Relaxed point defects in Sc3In2Cu5O10 (C2221)

Each is one defect in a periodic cell, named by the atoms that it adds and removes. Nearby atoms may have rearranged, and its site needn't be the most stable one. Unless it was free, the lattice is the bulk crystal's, which may come from another functional.

One interstitial In atom (Cu30In13O60Sc18, charge +2, atomic moments summing to 1 μB), loosely relaxed in r2SCAN:
121
Lattice="0 0 11.4432 -8.4624 -8.1329 0 8.4624 -8.1329 0" pbc="T T T"
Cu -1.017 -14.648 0.011
In -4.733 -11.381 0.045
Cu -0.957 -11.38 0.021
Cu 4.68 -11.381 0.024
Cu 1.919 -9.72 0
Cu -6.601 -8.149 0.012
Cu 4.707 -8.056 0.011
Cu -3.711 -6.597 0.003
Cu 1.931 -6.549 0.008
Cu 1.257 -3.234 0.021
Cu -0.871 -1.666 0.011
O -0.925 -14.641 1.829
O 1.848 -13.011 1.803
O -0.917 -11.389 1.837
O 4.737 -11.388 1.836
O -3.786 -9.712 1.818
O 1.858 -9.717 1.821
O -6.592 -8.195 1.831
O -0.978 -8.178 1.811
O 4.694 -8.152 1.83
O -3.711 -6.518 1.821
O 1.939 -6.486 1.827
O -0.956 -4.864 1.809
O 4.68 -4.904 1.811
O 1.9 -3.255 1.828
O -0.951 -1.605 1.827
In -0.002 -6.524 2.836
Sc 0.007 -13.017 2.859
In -2.796 -11.375 2.917
In 2.82 -11.377 2.875
Sc 0.007 -9.76 2.86
Sc 5.636 -9.764 2.861
Sc -2.81 -8.116 2.908
Sc 2.818 -8.145 2.853
Sc 8.458 -8.129 2.851
In -5.645 -6.512 2.851
In 5.648 -6.539 2.944
Sc -2.829 -4.878 2.863
In -0.019 -3.241 2.935
Sc -5.662 -9.736 2.951
Sc 2.801 -4.913 2.951
O 0.892 -14.647 3.891
O -1.842 -13.022 3.927
O -4.733 -11.393 3.885
O 0.891 -11.388 3.88
O -1.851 -9.708 3.901
O 3.784 -9.711 3.893
O -4.68 -8.164 3.905
O 0.96 -8.168 3.885
O 6.623 -8.204 3.912
O -1.913 -6.495 3.894
O 3.708 -6.52 3.917
O -4.672 -4.891 3.914
O 0.955 -4.897 3.928
O -1.948 -3.257 3.897
O 0.952 -1.575 3.919
Cu 0.902 -14.695 5.725
Cu -1.848 -13.016 5.748
Cu -4.689 -11.386 5.71
Cu 0.928 -11.382 5.7
Cu -1.892 -9.702 5.72
Cu 3.741 -9.706 5.722
Cu 6.672 -8.181 5.738
Cu -4.676 -8.123 5.725
Cu 0.989 -8.13 5.718
Cu 3.701 -6.591 5.739
Cu -1.891 -6.541 5.72
Cu -4.689 -4.893 5.745
Cu -1.939 -3.239 5.714
Cu 0.881 -1.533 5.741
Cu 0.929 -4.931 5.752
O -4.68 -11.384 7.543
O 0.959 -11.383 7.528
O -1.913 -9.754 7.538
O 3.723 -9.749 7.55
O -4.682 -8.08 7.543
O 0.962 -8.087 7.55
O -1.848 -6.529 7.545
O -1.873 -3.246 7.535
O 0.956 -14.686 7.558
O -1.907 -13.014 7.559
O 6.617 -8.111 7.56
O 3.784 -6.558 7.554
O -4.738 -4.884 7.565
O 0.893 -4.884 7.564
O 0.883 -1.615 7.558
Sc -2.792 -11.381 8.51
In -5.654 -9.722 8.54
Sc -2.815 -8.113 8.527
Sc 5.65 -6.524 8.531
In 2.812 -4.913 8.547
Sc -0.025 -3.25 8.53
Sc 0 -16.259 8.604
In 0.006 -13.02 8.601
Sc 2.819 -11.38 8.562
In 0.008 -9.748 8.591
In 5.635 -9.748 8.605
Sc 2.818 -8.141 8.587
Sc -5.647 -6.496 8.585
Sc 0.002 -6.511 8.59
In -2.825 -4.885 8.599
O -0.981 -14.674 9.634
O 1.925 -13.004 9.609
O -0.991 -11.379 9.641
O 4.662 -11.381 9.644
O 1.928 -9.759 9.622
O -3.707 -9.744 9.617
O -6.597 -8.098 9.635
O -0.974 -8.095 9.618
O 4.688 -8.074 9.633
O -3.776 -6.561 9.627
O 1.863 -6.542 9.633
O -0.894 -4.869 9.617
O 4.756 -4.891 9.618
O 1.835 -3.247 9.634
O -0.891 -1.639 9.635
Cu 1.887 -12.984 11.423
Cu -3.469 -9.241 11.437
Cu -1.028 -8.156 11.436
Cu 5.011 -5.398 11.431
Cu -0.892 -4.814 11.43

O in place of one Cu atom (Cu29In12O61Sc18, charge -1), loosely relaxed in r2SCAN:
120
Lattice="0 0 11.4432 -8.4624 -8.1329 0 8.4624 -8.1329 0" pbc="T T T"
Cu -0.944 -14.708 0.018
Cu -0.98 -11.391 0.047
Cu 4.76 -11.419 0.03
Cu -1.01 -8.112 0.022
Cu 4.79 -8.134 0.049
O -0.924 -14.652 1.843
O 1.837 -13.039 1.798
O 4.751 -11.397 1.846
O -3.779 -9.73 1.809
O -6.611 -8.183 1.792
O -0.96 -8.192 1.844
O -3.716 -6.522 1.813
O 1.919 -6.527 1.821
O -0.977 -4.911 1.793
O 4.67 -4.899 1.814
O 1.93 -3.28 1.787
O -0.97 -1.593 1.806
O -0.904 -11.406 1.863
O 4.68 -8.189 1.87
O 1.839 -9.75 1.959
Sc -5.646 -9.775 2.812
Sc 2.778 -8.196 2.838
In -5.646 -6.528 2.841
Sc -2.823 -4.896 2.85
In 0.002 -3.254 2.805
Sc -0.006 -0.009 2.839
Sc -0.005 -13.031 2.873
In -2.82 -11.388 2.872
In 2.801 -11.373 2.851
Sc 0.046 -9.78 2.872
Sc 5.635 -9.773 2.888
Sc -2.812 -8.151 2.858
In -0.002 -6.541 2.87
In 5.615 -6.537 2.909
Sc 2.816 -4.919 2.856
O 0.899 -14.67 3.888
O -1.864 -13.035 3.935
O -4.76 -11.392 3.86
O -1.88 -9.73 3.907
O 3.818 -9.735 3.942
O -4.693 -8.187 3.862
O 6.623 -8.192 3.905
O -1.939 -6.517 3.9
O 3.688 -6.519 3.932
O -4.682 -4.887 3.886
O 0.952 -4.878 3.875
O -1.899 -3.278 3.872
O 0.966 -1.602 3.85
O 0.872 -11.459 3.954
O 0.938 -8.158 3.956
Cu 0.909 -14.694 5.711
Cu -4.728 -11.332 5.676
Cu -1.92 -9.72 5.725
Cu -4.655 -8.126 5.682
Cu 6.64 -8.139 5.722
Cu -1.917 -6.564 5.723
Cu -4.687 -4.882 5.704
Cu 0.855 -4.874 5.689
Cu -1.865 -3.248 5.689
Cu 0.91 -1.573 5.674
Cu -1.864 -13.014 5.762
Cu 0.904 -11.448 5.772
Cu 3.73 -9.708 5.77
Cu 1.002 -8.132 5.789
Cu 3.679 -6.62 5.767
O 0.955 -14.671 7.537
O -4.67 -11.361 7.5
O -4.674 -8.087 7.513
O 6.607 -8.081 7.54
O -1.858 -6.543 7.546
O -4.727 -4.883 7.525
O 0.857 -4.859 7.503
O -1.867 -3.234 7.517
O 0.891 -1.608 7.506
O -1.911 -13.001 7.577
O 0.965 -11.385 7.593
O -1.933 -9.753 7.551
O 3.695 -9.74 7.609
O 0.985 -8.108 7.636
O 3.763 -6.586 7.597
In 2.821 -4.866 8.507
In -0.002 -13.023 8.632
Sc -2.83 -11.383 8.595
Sc 2.857 -11.414 8.559
In -5.647 -9.735 8.552
In -0.043 -9.743 8.608
In 5.635 -9.737 8.582
Sc -2.823 -8.121 8.579
Sc 8.455 -8.126 8.565
Sc -5.643 -6.511 8.554
Sc 0.009 -6.492 8.598
Sc 5.626 -6.501 8.582
In -2.814 -4.885 8.575
Sc -0.003 -3.238 8.552
Sc 2.799 -8.144 8.812
O -0.959 -14.686 9.63
O 1.945 -13.043 9.595
O 4.682 -11.396 9.646
O -3.732 -9.744 9.603
O -6.604 -8.089 9.586
O -0.989 -8.073 9.634
O -3.794 -6.543 9.601
O 1.836 -6.373 9.606
O -0.906 -4.853 9.594
O 4.733 -4.859 9.597
O 1.848 -3.228 9.583
O -0.889 -1.621 9.596
O -1.002 -11.384 9.662
O 1.822 -9.969 9.702
O 4.772 -8.079 9.659
O 2.069 -8.796 10.591
Cu 1.907 -13.081 11.414
Cu -3.736 -9.71 11.427
Cu -6.631 -8.135 11.409
Cu -3.738 -6.56 11.428
Cu 1.884 -6.428 11.436
Cu -0.954 -4.894 11.411
Cu 4.687 -4.881 11.42
Cu 1.913 -3.313 11.404
Cu -0.929 -1.569 11.421

O in place of one Cu atom (Cu29In12O61Sc18, charge -3), loosely relaxed in r2SCAN:
120
Lattice="0 0 11.4432 -8.4624 -8.1329 0 8.4624 -8.1329 0" pbc="T T T"
Cu -1.023 -14.793 0.001
Cu -1.008 -11.38 0.003
Cu -3.725 -9.709 0.008
Cu -6.592 -8.099 0.002
Cu 5.096 -8.147 0.034
Cu 1.664 -6.198 0.025
Cu 1.906 -3.42 0.025
O 2.897 -8.016 0.117
O -0.922 -14.661 1.831
O 1.856 -13.056 1.788
O -0.94 -11.416 1.817
O 4.768 -11.389 1.81
O 1.755 -9.863 1.817
O -3.8 -9.726 1.829
O -6.592 -8.183 1.824
O -0.995 -8.175 1.816
O -3.737 -6.533 1.816
O -0.978 -4.925 1.8
O 4.653 -4.892 1.819
O 1.94 -3.252 1.847
O -0.96 -1.6 1.817
O 4.9 -8.198 1.868
O 1.78 -6.326 1.866
Sc 2.795 -8.171 2.185
Sc -0.008 -13.033 2.805
In 2.801 -11.357 2.835
Sc 0.043 -9.768 2.844
Sc -2.828 -4.883 2.796
In -0.003 -3.25 2.797
Sc -0.008 -0.015 2.826
In -2.827 -11.394 2.855
Sc -5.654 -9.775 2.866
Sc -2.816 -8.156 2.854
In -5.645 -6.522 2.88
In 5.621 -6.532 2.945
Sc 2.812 -4.922 2.946
Sc 5.622 -9.774 2.96
In -0.025 -6.531 2.959
O 3.757 -9.696 3.824
O 0.985 -8.186 3.82
O 3.672 -6.576 3.835
O 0.892 -14.655 3.881
O -1.848 -13.03 3.924
O 0.851 -11.468 3.877
O -4.736 -11.373 3.905
O -1.888 -9.739 3.9
O -4.685 -8.179 3.902
O 6.673 -8.193 3.927
O -1.978 -6.514 3.897
O -4.673 -4.869 3.88
O 0.925 -4.82 3.938
O -1.899 -3.308 3.874
O 0.959 -1.59 3.901
Cu 0.899 -14.693 5.707
Cu 0.849 -11.505 5.683
Cu -4.713 -11.325 5.716
Cu -1.959 -9.772 5.723
Cu 3.669 -9.641 5.669
Cu 1.045 -8.175 5.665
Cu -4.637 -8.143 5.726
Cu 6.753 -8.132 5.722
Cu 3.635 -6.683 5.683
Cu -2.021 -6.557 5.715
Cu -4.685 -4.891 5.702
Cu 0.861 -4.778 5.736
Cu -1.812 -3.316 5.687
Cu 0.883 -1.601 5.735
Cu -1.845 -13.015 5.751
O 0.951 -14.709 7.535
O 0.912 -11.467 7.495
O -4.679 -11.375 7.534
O 3.733 -9.822 7.496
O -4.691 -8.122 7.548
O 0.837 -8.097 7.482
O 6.66 -8.09 7.518
O -1.937 -6.55 7.531
O 3.794 -6.537 7.516
O -4.744 -4.91 7.519
O 0.851 -4.832 7.532
O -1.83 -3.28 7.51
O -1.916 -13.007 7.565
O -1.959 -9.784 7.55
O 0.89 -1.64 7.565
Sc 2.786 -11.323 8.521
In 5.614 -9.76 8.452
In 0.019 -9.749 8.536
Sc -5.652 -6.503 8.544
Sc -0.009 -6.542 8.459
Sc 5.589 -6.533 8.488
In 2.806 -4.939 8.488
In -0.007 -13.041 8.627
Sc -2.831 -11.411 8.611
In -5.657 -9.767 8.601
Sc -2.824 -8.15 8.592
In -2.852 -4.888 8.595
Sc -0.016 -3.264 8.646
Sc -0.011 -0.012 8.616
O -0.972 -14.689 9.611
O 1.93 -13.049 9.587
O -0.996 -11.379 9.629
O 4.658 -11.381 9.61
O 1.822 -9.924 9.609
O -3.732 -9.77 9.63
Sc 2.79 -8.194 9.632
O -6.6 -8.098 9.623
O -0.99 -8.081 9.603
O 4.883 -8.127 9.624
O -3.813 -6.569 9.613
O 1.719 -6.403 9.613
O -0.938 -4.901 9.585
O 4.718 -4.909 9.599
O 1.863 -3.287 9.633
O -0.933 -1.636 9.594
Cu 1.92 -13.09 11.403
Cu 4.784 -11.385 11.43
Cu -1.06 -8.069 11.429
Cu -3.773 -6.594 11.435
Cu -0.845 -5.009 11.409
Cu 4.682 -4.88 11.424
Cu -1.079 -1.495 11.421

O in place of one Cu atom (Cu29In12O61Sc18, charge -2, atomic moments summing to 1 μB), loosely relaxed in r2SCAN:
120
Lattice="0 0 11.4432 -8.4624 -8.1329 0 8.4624 -8.1329 0" pbc="T T T"
Cu -1.029 -11.421 0.016
Cu 4.778 -11.378 -0.001
Cu -3.727 -9.711 0.006
Cu 4.971 -8.212 0.002
Cu -3.777 -6.609 -0.001
Cu 1.715 -6.337 0.009
Cu 1.927 -3.34 0.027
O -0.934 -14.658 1.822
O 1.847 -13.05 1.794
O -0.937 -11.407 1.829
O 4.757 -11.384 1.822
O 1.778 -9.811 1.797
O -3.8 -9.728 1.828
O -6.598 -8.18 1.818
O -0.989 -8.168 1.821
O 4.867 -8.217 1.844
O -3.744 -6.531 1.821
O -0.974 -4.93 1.798
O 4.645 -4.901 1.827
O 1.939 -3.267 1.844
O -0.981 -1.605 1.809
O 1.794 -6.356 1.853
Sc 2.802 -8.163 2.269
Sc -0.015 -13.025 2.821
In 2.793 -11.341 2.827
Sc 0.05 -9.756 2.839
Sc -2.839 -4.888 2.802
In -0.007 -3.252 2.796
Sc -0.014 -0.017 2.815
In -2.828 -11.389 2.862
Sc -5.656 -9.772 2.865
Sc -2.821 -8.156 2.854
In -5.652 -6.52 2.886
In 5.614 -6.54 2.934
Sc 5.615 -9.778 2.975
In -0.023 -6.537 2.967
Sc 2.815 -4.926 2.964
O 3.744 -9.674 3.836
O 1.009 -8.177 3.836
O 0.876 -14.66 3.879
O -1.854 -13.031 3.924
O -4.742 -11.377 3.905
O 0.861 -11.446 3.878
O -1.879 -9.728 3.905
O -4.694 -8.183 3.898
O 6.657 -8.188 3.912
O 3.678 -6.58 3.884
O -1.98 -6.511 3.897
O -4.683 -4.86 3.888
O 0.927 -4.83 3.934
O -1.903 -3.311 3.875
O 0.948 -1.594 3.886
Cu 0.876 -14.71 5.707
Cu -1.846 -13.019 5.75
Cu 0.886 -11.454 5.689
Cu -4.708 -11.337 5.716
Cu -1.948 -9.747 5.731
Cu 3.63 -9.595 5.685
Cu -4.664 -8.158 5.721
Cu 1.119 -8.139 5.684
Cu 6.735 -8.117 5.709
Cu -2.024 -6.556 5.714
Cu -4.686 -4.88 5.715
Cu 0.868 -4.789 5.736
Cu -1.823 -3.344 5.689
Cu 0.876 -1.607 5.72
Cu 3.645 -6.748 5.75
O 0.946 -14.709 7.534
O 0.925 -11.45 7.508
O -4.676 -11.389 7.535
O 3.695 -9.75 7.532
O -4.694 -8.122 7.543
O 0.958 -8.095 7.529
O 6.663 -8.094 7.509
O -1.935 -6.562 7.53
O -4.744 -4.894 7.533
O 0.859 -4.835 7.534
O -1.833 -3.302 7.515
O -1.926 -13.017 7.563
O -1.937 -9.781 7.56
O 3.736 -6.629 7.611
O 0.882 -1.65 7.556
In 5.621 -9.773 8.439
Sc -0.017 -6.544 8.443
Sc -5.652 -6.501 8.542
Sc 5.609 -6.544 8.503
In 2.805 -4.928 8.51
In -0.007 -13.043 8.613
Sc -2.827 -11.408 8.616
Sc 2.787 -11.317 8.563
In -5.658 -9.765 8.586
In 0.032 -9.747 8.565
Sc -2.831 -8.157 8.597
In -2.855 -4.905 8.61
Sc -0.014 -3.274 8.642
Sc -0.009 -0.015 8.609
Sc 2.81 -8.155 9.275
O -0.978 -14.696 9.615
O 1.923 -13.048 9.593
O -0.99 -11.389 9.636
O 4.671 -11.383 9.618
O 1.859 -9.872 9.616
O -3.737 -9.776 9.627
O 4.89 -8.157 9.601
O -6.603 -8.101 9.616
O -0.987 -8.081 9.602
O -3.817 -6.579 9.62
O 1.693 -6.402 9.605
O -0.93 -4.914 9.594
O 4.723 -4.916 9.601
O 1.864 -3.279 9.642
O -0.933 -1.645 9.596
Cu -0.995 -14.762 11.441
Cu 1.888 -13.113 11.409
Cu -6.589 -8.092 11.439
Cu -1.054 -8.073 11.433
O 3.005 -7.824 11.418
Cu -0.878 -5.003 11.413
Cu 4.69 -4.877 11.43
Cu -1.075 -1.539 11.419

O in place of one Sc atom (Cu30In12O61Sc17, charge -1, atomic moments summing to 2.1 μB), loosely relaxed in r2SCAN:
120
Lattice="0 0 11.4432 -8.4624 -8.1329 0 8.4624 -8.1329 0" pbc="T T T"
Cu -0.915 -14.686 0.042
Cu 4.686 -11.375 0.039
Cu -6.622 -8.133 0.007
Cu 1.839 -6.504 0.028
Cu -0.877 -4.975 0.02
Cu 4.765 -4.842 0.03
Cu 1.916 -3.206 0.043
Cu -0.919 -1.574 0.048
Cu 4.68 -8.158 0.051
O -1.162 -9.088 1.488
O -1.038 -7.611 1.582
O -1.043 -11.741 1.723
O 2.193 -9.718 1.724
O 1.872 -13.067 1.772
O 4.779 -11.414 1.85
O -3.897 -9.782 1.763
O -6.621 -8.213 1.822
O -3.732 -6.515 1.77
O 1.932 -6.479 1.838
O -0.913 -4.91 1.842
O 4.674 -4.891 1.837
O -0.892 -14.719 1.857
O 4.744 -8.17 1.866
O 1.923 -3.261 1.851
O -0.963 -1.607 1.86
Sc -2.758 -8.239 2.724
In -5.636 -6.529 2.842
Sc -2.81 -4.925 2.84
Sc 0.014 -12.975 2.882
In -2.742 -11.352 2.856
In 2.771 -11.36 2.861
Sc -5.625 -9.772 2.902
Sc 5.628 -9.782 2.906
Sc 2.78 -8.184 2.863
Sc -8.454 -8.137 2.898
In 5.664 -6.52 2.902
Sc 2.864 -4.9 2.876
In 0.008 -3.251 2.869
In 0.084 -6.518 3.072
O -4.663 -8.158 3.849
O 0.927 -14.705 3.919
O -4.73 -11.407 3.902
O 6.62 -8.211 3.95
O -1.927 -6.562 3.87
O 3.755 -6.503 3.937
O -4.63 -4.902 3.889
O -1.903 -3.298 3.918
O 0.962 -1.611 3.937
O -1.848 -13.05 3.972
O 1.044 -11.658 3.986
O -2.178 -9.687 3.978
O 3.822 -9.733 3.951
O 1.11 -8.045 3.984
O 1.018 -4.814 3.969
Cu 0.92 -14.699 5.735
Cu -4.672 -11.386 5.71
Cu -2.158 -9.708 5.743
Cu -4.615 -8.128 5.671
Cu -2.008 -6.563 5.677
Cu -4.682 -4.886 5.702
Cu -1.856 -3.251 5.733
Cu -1.908 -13.075 5.774
Cu 1.05 -11.535 5.751
Cu 3.753 -9.704 5.761
Cu 1.138 -8.068 5.761
Cu 6.635 -8.136 5.764
Cu 3.735 -6.559 5.762
Cu 0.991 -4.778 5.777
Cu 0.871 -1.625 5.757
O -4.676 -11.388 7.54
O -1.924 -9.767 7.547
O -4.698 -8.083 7.503
O -1.872 -6.505 7.499
O -4.73 -4.865 7.529
O 0.949 -14.686 7.562
O -1.931 -13.023 7.594
O 0.977 -11.388 7.561
O 3.739 -9.74 7.586
O 0.996 -8.089 7.572
O 6.607 -8.082 7.592
O 3.785 -6.538 7.598
O 0.919 -4.824 7.59
O -1.835 -3.233 7.564
O 0.878 -1.62 7.584
Sc -2.83 -8.123 8.497
Sc -5.641 -6.495 8.549
Sc 0.01 -6.482 8.488
Sc 0.001 -16.257 8.624
In 0.004 -13.024 8.596
Sc -2.824 -11.374 8.591
Sc 2.831 -11.38 8.576
In -5.645 -9.735 8.56
In 0.006 -9.747 8.558
In 5.646 -9.738 8.621
Sc 2.828 -8.127 8.633
Sc 5.642 -6.503 8.626
In -2.818 -4.878 8.58
In 2.833 -4.878 8.631
Sc 0.002 -3.23 8.64
O -0.967 -8.058 9.498
O 1.942 -13.02 9.588
O -0.968 -11.365 9.602
O 4.678 -11.39 9.649
O 1.916 -9.767 9.594
O -3.723 -9.725 9.577
O -6.584 -8.075 9.618
O -3.776 -6.553 9.574
O 1.829 -6.528 9.637
O -0.892 -4.891 9.631
O 4.754 -4.86 9.648
O -0.956 -14.668 9.651
O 4.683 -8.086 9.663
O 1.867 -3.225 9.659
O -0.898 -1.615 9.664
Cu -1.009 -7.589 11.237
Cu 1.916 -13.076 11.406
Cu -1.034 -11.573 11.407
Cu -3.838 -9.768 11.397
Cu 2.109 -9.764 11.401
Cu -3.733 -6.561 11.398

O in place of one Sc atom (Cu30In12O61Sc17, charge -3), loosely relaxed in r2SCAN:
120
Lattice="0 0 11.4432 -8.4624 -8.1329 0 8.4624 -8.1329 0" pbc="T T T"
Cu -0.945 -11.37 0.043
Cu 4.619 -11.352 0.034
Cu -3.689 -9.68 0.037
Cu 1.922 -9.697 0.002
Cu -0.981 -8.127 0.043
Cu -3.744 -6.573 0.043
Cu -0.851 -4.872 0.04
O -1.585 -2.271 1.357
O -1.023 -14.363 1.71
O -6.266 -8.176 1.719
O 1.855 -12.994 1.788
O 1.832 -9.696 1.816
O 4.65 -8.184 1.766
O 1.915 -6.512 1.804
O 4.667 -4.886 1.786
O 1.92 -3.281 1.792
O 4.614 -11.444 1.852
O -0.885 -11.328 1.853
O -3.695 -9.722 1.854
O -0.96 -8.153 1.863
O -3.683 -6.507 1.858
O -0.911 -4.891 1.864
O -0.751 -1.314 2.201
Sc -5.664 -9.725 2.831
Sc 2.848 -8.124 2.837
In 5.697 -6.533 2.815
Sc -2.827 -4.858 2.828
Sc 2.841 -4.87 2.844
Sc 0.001 -13.102 2.864
In -2.789 -11.386 2.866
In 2.781 -11.399 2.902
Sc 0.007 -9.756 2.885
Sc 5.683 -9.711 2.896
Sc -2.828 -8.122 2.918
In -5.695 -6.552 2.891
In 0.014 -6.512 2.905
In 0.044 -3.18 2.961
O -1.857 -12.988 3.946
O -4.681 -11.419 3.867
O 0.889 -11.341 3.915
O -1.833 -9.699 3.944
O 3.734 -9.73 3.874
O 0.988 -8.16 3.925
O -1.916 -6.487 3.935
O 3.689 -6.489 3.862
O -4.647 -4.909 3.937
O 1.008 -4.905 3.933
O -1.932 -3.279 3.899
O 1.012 -14.403 3.99
O -4.637 -8.181 3.953
O 6.175 -8.128 4.031
O 1.245 -1.849 4.04
Cu -4.687 -11.351 5.685
Cu 0.944 -11.356 5.724
Cu 3.698 -9.664 5.687
Cu 1.002 -8.131 5.748
Cu 3.759 -6.564 5.682
Cu 0.978 -4.882 5.746
Cu -1.91 -3.329 5.701
Cu 1.015 -14.501 5.761
Cu -1.894 -12.967 5.759
Cu -1.891 -9.7 5.759
Cu -4.626 -8.13 5.766
Cu 6.363 -8.005 5.773
Cu -1.93 -6.509 5.757
Cu -4.681 -4.916 5.757
Cu 1.131 -1.757 5.791
O -4.646 -11.354 7.529
O 3.699 -9.744 7.518
O 3.796 -6.533 7.525
O -1.859 -3.29 7.523
O 1.003 -14.627 7.573
O -1.912 -12.975 7.581
O 0.972 -11.356 7.553
O -1.907 -9.732 7.588
O -4.642 -8.075 7.595
O 0.947 -8.076 7.574
O 6.609 -8.04 7.56
O -1.847 -6.531 7.591
O -4.704 -4.862 7.584
O 0.906 -4.902 7.562
O 0.969 -1.615 7.58
Sc 0.035 -16.229 8.506
In 5.63 -9.735 8.485
In 2.84 -4.88 8.546
Sc 0.026 -3.244 8.514
In 0.011 -12.997 8.599
Sc -2.808 -11.367 8.592
Sc 2.832 -11.37 8.574
In -5.61 -9.736 8.63
In 0.013 -9.732 8.623
Sc -2.803 -8.116 8.622
Sc 2.826 -8.114 8.556
Sc -5.619 -6.483 8.601
Sc 0.006 -6.492 8.628
Sc 5.657 -6.485 8.589
In -2.803 -4.876 8.653
O -0.877 -1.591 9.419
O -0.938 -14.675 9.575
O 1.944 -12.975 9.601
O 4.675 -11.337 9.63
O -3.695 -9.749 9.646
O 1.95 -9.738 9.615
O -6.602 -8.063 9.586
O 4.678 -8.09 9.569
O 1.886 -6.537 9.603
O 4.742 -4.862 9.592
O -0.863 -4.848 9.642
O 1.862 -3.267 9.608
O -0.96 -11.369 9.653
O -0.944 -8.078 9.655
O -3.768 -6.534 9.652
Cu -1.233 -1.9 11.123
Cu -0.99 -14.51 11.386
Cu 1.916 -12.961 11.421
Cu -6.421 -8.068 11.397
Cu 4.633 -8.146 11.398
Cu 1.916 -6.552 11.43
Cu 4.72 -4.91 11.413
Cu 1.89 -3.315 11.43

O in place of one Sc atom (Cu30In12O61Sc17, charge -5), loosely relaxed in r2SCAN:
120
Lattice="0 0 11.4432 -8.4624 -8.1329 0 8.4624 -8.1329 0" pbc="T T T"
Cu -0.966 -14.751 0.004
Cu -6.634 -8.136 0.028
Cu -0.982 -8.147 0.04
Cu 4.644 -8.15 0.039
Cu 1.869 -6.588 0.014
Cu -3.879 -6.481 0.032
Cu 4.654 -4.883 0.014
Cu 1.727 -13.199 0.057
Cu -3.757 -9.74 0.057
Cu 1.854 -3.259 0.054
Cu -0.946 -1.581 0.064
O -4.663 -4.614 1.005
O -1.06 -11.146 1.747
O 5.294 -11.008 1.681
O -1.077 -14.891 1.768
O 1.839 -9.703 1.751
O -6.581 -8.266 1.827
O -3.711 -6.767 1.849
O 1.882 -6.519 1.83
O -0.983 -4.906 1.771
O 4.594 -4.891 1.815
O 1.417 -13.25 1.864
O -3.819 -9.772 1.885
O -0.982 -8.172 1.861
O 4.646 -8.124 1.874
O 1.895 -3.297 1.863
O -0.85 -1.532 1.895
In 2.621 -11.603 2.522
Sc -3.042 -4.787 2.467
In -5.712 -6.475 2.773
Sc 0.022 -16.135 2.885
In -2.791 -11.424 2.883
Sc -0.014 -9.872 2.884
Sc -5.665 -9.77 2.938
Sc 2.81 -8.206 2.881
In -0.072 -6.523 2.882
In 5.666 -6.484 2.894
Sc 2.791 -4.916 2.889
In -0.07 -3.243 2.871
Sc 5.672 -9.7 3.016
Sc -2.83 -8.159 2.974
O 3.751 -9.786 3.843
O -4.676 -4.834 3.825
O -4.792 -11.432 3.941
O 0.938 -8.139 3.885
O -1.976 -6.469 3.902
O 3.649 -6.54 3.934
O 0.921 -4.894 3.935
O -1.962 -3.32 3.907
O 0.951 -1.67 3.949
O -2.154 -13.015 4.047
O 1.11 -11.117 3.952
O -1.85 -9.751 3.978
O -4.688 -8.226 3.958
O 6.65 -8.112 4.006
O 1.14 -14.996 4.09
Cu 1.11 -11.253 5.722
Cu 3.614 -9.832 5.664
Cu 0.974 -8.134 5.694
Cu -1.966 -6.501 5.714
Cu 3.687 -6.507 5.748
Cu -4.742 -4.815 5.658
Cu -1.919 -3.32 5.7
Cu 1.081 -14.874 5.845
Cu -2.121 -13.014 5.822
Cu -4.723 -11.443 5.755
Cu -1.951 -9.708 5.773
Cu -4.747 -8.135 5.768
Cu 6.667 -8.085 5.798
Cu 0.875 -4.888 5.756
Cu 0.911 -1.574 5.76
O 0.926 -11.383 7.543
O 3.679 -9.741 7.513
O 0.923 -8.07 7.527
O -4.802 -4.883 7.507
O -1.865 -3.242 7.528
O 0.922 -14.685 7.647
O -1.962 -13.003 7.633
O -4.711 -11.382 7.585
O -1.991 -9.724 7.599
O -4.705 -8.087 7.607
O 6.576 -8.086 7.618
O -1.905 -6.562 7.555
O 3.757 -6.527 7.579
O 0.869 -4.868 7.582
O 0.865 -1.617 7.597
In -2.87 -4.88 8.531
In -0.013 -13.01 8.627
Sc -2.853 -11.372 8.622
Sc 2.783 -11.388 8.564
In -5.674 -9.743 8.612
In -0.038 -9.728 8.551
In 5.602 -9.744 8.592
Sc 2.794 -8.137 8.555
Sc -5.677 -6.479 8.623
Sc -0.042 -6.502 8.575
Sc 5.614 -6.498 8.639
In 2.779 -4.888 8.618
Sc -0.04 -3.232 8.609
Sc -2.87 -8.11 8.687
Sc 8.432 -8.136 8.665
O 4.624 -11.381 9.544
O -0.997 -14.662 9.623
O 1.912 -12.986 9.639
O -0.991 -11.359 9.601
O 1.886 -9.736 9.569
O -6.621 -8.096 9.642
O -0.972 -8.079 9.636
O 4.623 -8.092 9.626
O 1.815 -6.558 9.618
O -3.823 -6.492 9.618
O -0.946 -4.88 9.578
O 4.691 -4.871 9.638
O -3.762 -9.76 9.659
O 1.812 -3.251 9.662
O -0.939 -1.64 9.651
Cu -1.037 -11.267 11.421
Cu 4.846 -11.244 11.382
Cu 1.868 -9.6 11.393
Cu -0.96 -4.881 11.401
